Relaxed structures from a DFT study of the aqueous oxidation of the Si-Si bond of Si(SiH3)2(OH)-SiH3 (a cluster model of silicon) by H2O2; 6 further explicit waters, multistep oxidation

They can include metastable forms and fragments. Learned potentials proposed many of the starting structures.

The reactants' complex (24 H, 9 O and 4 Si atoms, singlet), relaxed in B3LYP-D4 in a continuum of water:
37
pbc="F F F"
O -1.464 0.402 1.163
Si -0.771 1.772 1.834
Si -0.959 3.608 0.374
Si 1.511 1.426 2.322
Si -1.907 2.224 3.841
O -0.437 -2.03 1.59
O -1.454 -2.922 1.095
O 1.336 0.518 -1.591
O -1.39 0.164 -1.444
O 1.227 -3.027 -2.491
O 1.768 -0.798 -3.957
O 1.784 -1.693 -0.094
O -1.291 -2.611 -1.584
H 1.545 -3.857 -2.875
H -2.38 3.879 0.026
H -0.395 4.813 1.039
H -0.205 3.369 -0.885
H 2.354 1.461 1.098
H 1.981 2.499 3.239
H 1.71 0.113 2.992
H -3.351 2.474 3.59
H -1.787 1.082 4.788
H -1.319 3.431 4.482
H -0.864 -1.131 1.518
H -1.473 0.326 0.155
H 1.552 -0.214 -0.953
H 1.74 1.321 -1.23
H -1.366 -2.846 0.105
H -0.439 0.386 -1.581
H -0.409 -2.844 -1.974
H 1.475 -2.305 -3.125
H 2.684 -0.712 -4.261
H 1.699 -0.204 -3.171
H 1.006 -1.857 0.484
H 1.662 -2.297 -0.859
H -1.426 -0.813 -1.567
H -1.949 -3.106 -2.094

The products' complex (24 H, 9 O and 4 Si atoms, singlet), relaxed in B3LYP-D4 in a continuum of water:
37
pbc="F F F"
O 0.79 1.252 -0.497
Si -0.473 1.781 0.42
Si 0.458 2.546 2.443
Si -1.734 3.381 -0.761
Si -2.432 -0.106 1.955
O -1.49 0.498 0.731
O 0.56 0.973 -3.089
O -1.658 -1.633 -1.249
O 2.003 -2.78 -1.092
O 2.59 -0.532 0.453
O 1.035 -1.716 2.399
O -0.233 -3.31 0.497
O 0.48 -1.722 -3.047
H 3.444 -0.113 0.636
H -0.614 2.989 3.373
H 1.245 1.47 3.101
H 1.355 3.7 2.17
H -2.294 2.785 -2.003
H -2.861 3.856 0.086
H -0.894 4.551 -1.128
H -2.755 -1.51 1.629
H -1.679 -0.03 3.231
H -3.676 0.692 2.067
H 0.705 1.172 -1.499
H 1.338 1.305 -3.564
H -1.552 -0.8 -0.756
H -0.968 -1.614 -1.95
H 1.113 -2.141 -2.399
H 1.251 -3.092 -0.533
H 2.006 0.179 0.089
H 2.34 -1.998 -0.599
H 1.631 -1.227 1.784
H 0.635 -1.036 2.96
H -0.807 -2.74 -0.065
H 0.08 -2.725 1.223
H 0.589 -0.013 -3.185
H 0.472 -2.29 -3.832

An intermediate (24 H, 9 O and 4 Si atoms, singlet), relaxed in B3LYP-D4 in a continuum of water:
37
pbc="F F F"
O 0.882 -1.259 3.947
Si 0.538 -0.727 2.262
Si 1.382 -2.732 1.336
Si -1.748 -0.532 2.789
Si 1.914 1.183 2.404
O -0.49 1.065 0.351
O 0.125 -0.257 0.397
O 1.905 -0.087 -1.649
O -0.044 -0.683 -3.182
O 0.864 2.492 -1.58
O -1.399 -1.685 -1.267
O -1.154 1.659 -3.296
O -2.767 1.249 -1.185
H 1.822 -1.335 4.169
H 0.554 -3.89 1.787
H 1.468 -2.825 -0.149
H 2.757 -2.98 1.863
H -2.185 -1.608 3.727
H -2.048 0.755 3.484
H -2.656 -0.601 1.611
H 1.25 2.296 3.145
H 3.147 0.867 3.188
H 2.375 1.746 1.104
H 0.09 1.579 -0.268
H -0.881 -1.21 -0.553
H 1.887 0.89 -1.722
H 1.376 -0.243 -0.822
H -0.49 0.218 -3.345
H 0.817 -0.464 -2.643
H 0.189 2.417 -2.292
H 1.052 3.437 -1.476
H -1.244 -2.631 -1.124
H -0.641 -1.163 -2.485
H -1.58 2.015 -4.091
H -1.864 1.558 -2.603
H -2.01 1.101 -0.566
H -3.192 0.381 -1.264

An intermediate (24 H, 9 O and 4 Si atoms, singlet), relaxed in B3LYP-D4 in a continuum of water:
37
pbc="F F F"
O 1.616 0.513 0.677
Si -0.282 0.541 1.125
Si 0.21 0.033 3.371
Si -0.408 2.834 0.606
Si -2.697 0.282 1.468
O -0.622 -0.699 -0.052
O 0.481 -1.39 -0.765
O 0.124 1.851 -3.227
O -1.907 0.22 -2.364
O 3.028 -1.482 1.657
O 1.151 -3.35 1.03
O -0.839 -2.248 -2.967
O 2.3 1.205 -1.746
H 2.184 -0.26 0.987
H 0.111 -1.439 3.587
H 1.548 0.468 3.857
H -0.821 0.673 4.234
H -1.333 3.052 -0.541
H -1.005 3.533 1.779
H 0.878 3.512 0.28
H -3.544 0.34 0.237
H -3.054 -1.007 2.138
H -3.233 1.354 2.364
H 1.885 0.746 -0.27
H -0.014 -1.761 -1.549
H 0.266 1.646 -4.164
H -0.647 1.295 -2.957
H -2.81 0.558 -2.265
H -1.611 -0.022 -1.459
H 3.839 -1.671 1.161
H 2.433 -2.258 1.494
H 0.821 -2.717 0.347
H 0.47 -3.352 1.72
H -1.432 -3.001 -2.819
H -1.422 -1.458 -2.975
H 2.832 2.014 -1.705
H 1.506 1.443 -2.296
